Relaxed structures: Ca2AsI

The amount of Sn in Ca2AsI was varied, by putting it in place of one As atom in cells of 36 and 16 atoms. In each cell the atoms and the lattice relaxed.

Ca2AsI (P3m1), relaxed in r2SCAN (VASP):
{"group": "P3m1", "cell": {"a": 4.451, "c": 8.055}, "sites": [["As", "1b", "1/3", "2/3", 0.456], ["Ca", "1a", 0, 0, 0.6182], ["Ca", "1c", "2/3", "1/3", 0.2655], ["I", "1a", 0, 0, 0.0089]]}

Sn substituting for As in Ca2AsI (P3m1), 11.1% Sn, spin-polarized, relaxed in r2SCAN (VASP):
{"group": "R3m", "cell": {"a": 13.518, "c": 24.067}, "sites": [["As", "3a", 0, 0, 0.3732], ["As", "3a", 0, 0, 0.7085], ["As", "18c", 0.0041, 0.3339, 0.3737], ["Ca", "9b", 0.0937, 0.5468, 0.762], ["Ca", "9b", 0.1107, 0.2214, 0.4269], ["Ca", "9b", 0.1111, 0.2222, 0.7621], ["Ca", "9b", 0.2164, 0.4327, 0.6446], ["Ca", "9b", 0.221, 0.1105, 0.6443], ["Ca", "9b", 0.2217, 0.1108, 0.3094], ["I", "9b", 0.1095, 0.2189, 0.5578], ["I", "9b", 0.1099, 0.2197, 0.8935], ["I", "9b", 0.1103, 0.5551, 0.8922], ["Sn", "3a", 0, 0, 0.0441]]}

Sn substituting for As in Ca2AsI (P3m1), 11.1% Sn, spin-polarized, relaxed in PBEsol (VASP):
{"group": "R3m", "cell": {"a": 13.224, "c": 24.096}, "sites": [["As", "3a", 0, 0, 0.3737], ["As", "3a", 0, 0, 0.7078], ["As", "18c", 0.0009, 0.3334, 0.3732], ["Ca", "9b", 0.0973, 0.5487, 0.7661], ["Ca", "9b", 0.1094, 0.5547, 0.4283], ["Ca", "9b", 0.1111, 0.5555, 0.0942], ["Ca", "9b", 0.2189, 0.4378, 0.6408], ["Ca", "9b", 0.2208, 0.1104, 0.644], ["Ca", "9b", 0.2219, 0.4438, 0.9767], ["I", "9b", 0.1091, 0.5545, 0.8947], ["I", "9b", 0.1093, 0.5547, 0.5578], ["I", "9b", 0.1094, 0.2188, 0.5577], ["Sn", "3a", 0, 0, 0.0441]]}

Sn substituting for As in Ca2AsI (P3m1), 25% Sn, spin-polarized, relaxed in r2SCAN (VASP):
{"group": "P3m1", "cell": {"a": 8.982, "c": 8.172}, "sites": [["As", "3d", 0.1668, 0.3335, 0.5465], ["Ca", "1a", 0, 0, 0.7348], ["Ca", "1b", "1/3", "2/3", 0.3872], ["Ca", "3d", 0.0088, 0.5044, 0.7424], ["Ca", "3d", 0.3165, 0.1583, 0.3725], ["I", "1b", "1/3", "2/3", 0.9976], ["I", "3d", 0.3281, 0.1641, 0.9884], ["Sn", "1c", "2/3", "1/3", 0.5364]]}

Sn substituting for As in Ca2AsI (P3m1), 25% Sn, spin-polarized, relaxed in PBEsol (VASP):
{"group": "P3m1", "cell": {"a": 8.846, "c": 8.106}, "sites": [["As", "3d", 0.1667, 0.3333, 0.5475], ["Ca", "1a", 0, 0, 0.7357], ["Ca", "1b", "1/3", "2/3", 0.3862], ["Ca", "3d", 0.0091, 0.5045, 0.7442], ["Ca", "3d", 0.3164, 0.1582, 0.3706], ["I", "1b", "1/3", "2/3", 0.9972], ["I", "3d", 0.3286, 0.1643, 0.9869], ["Sn", "1c", "2/3", "1/3", 0.5387]]}
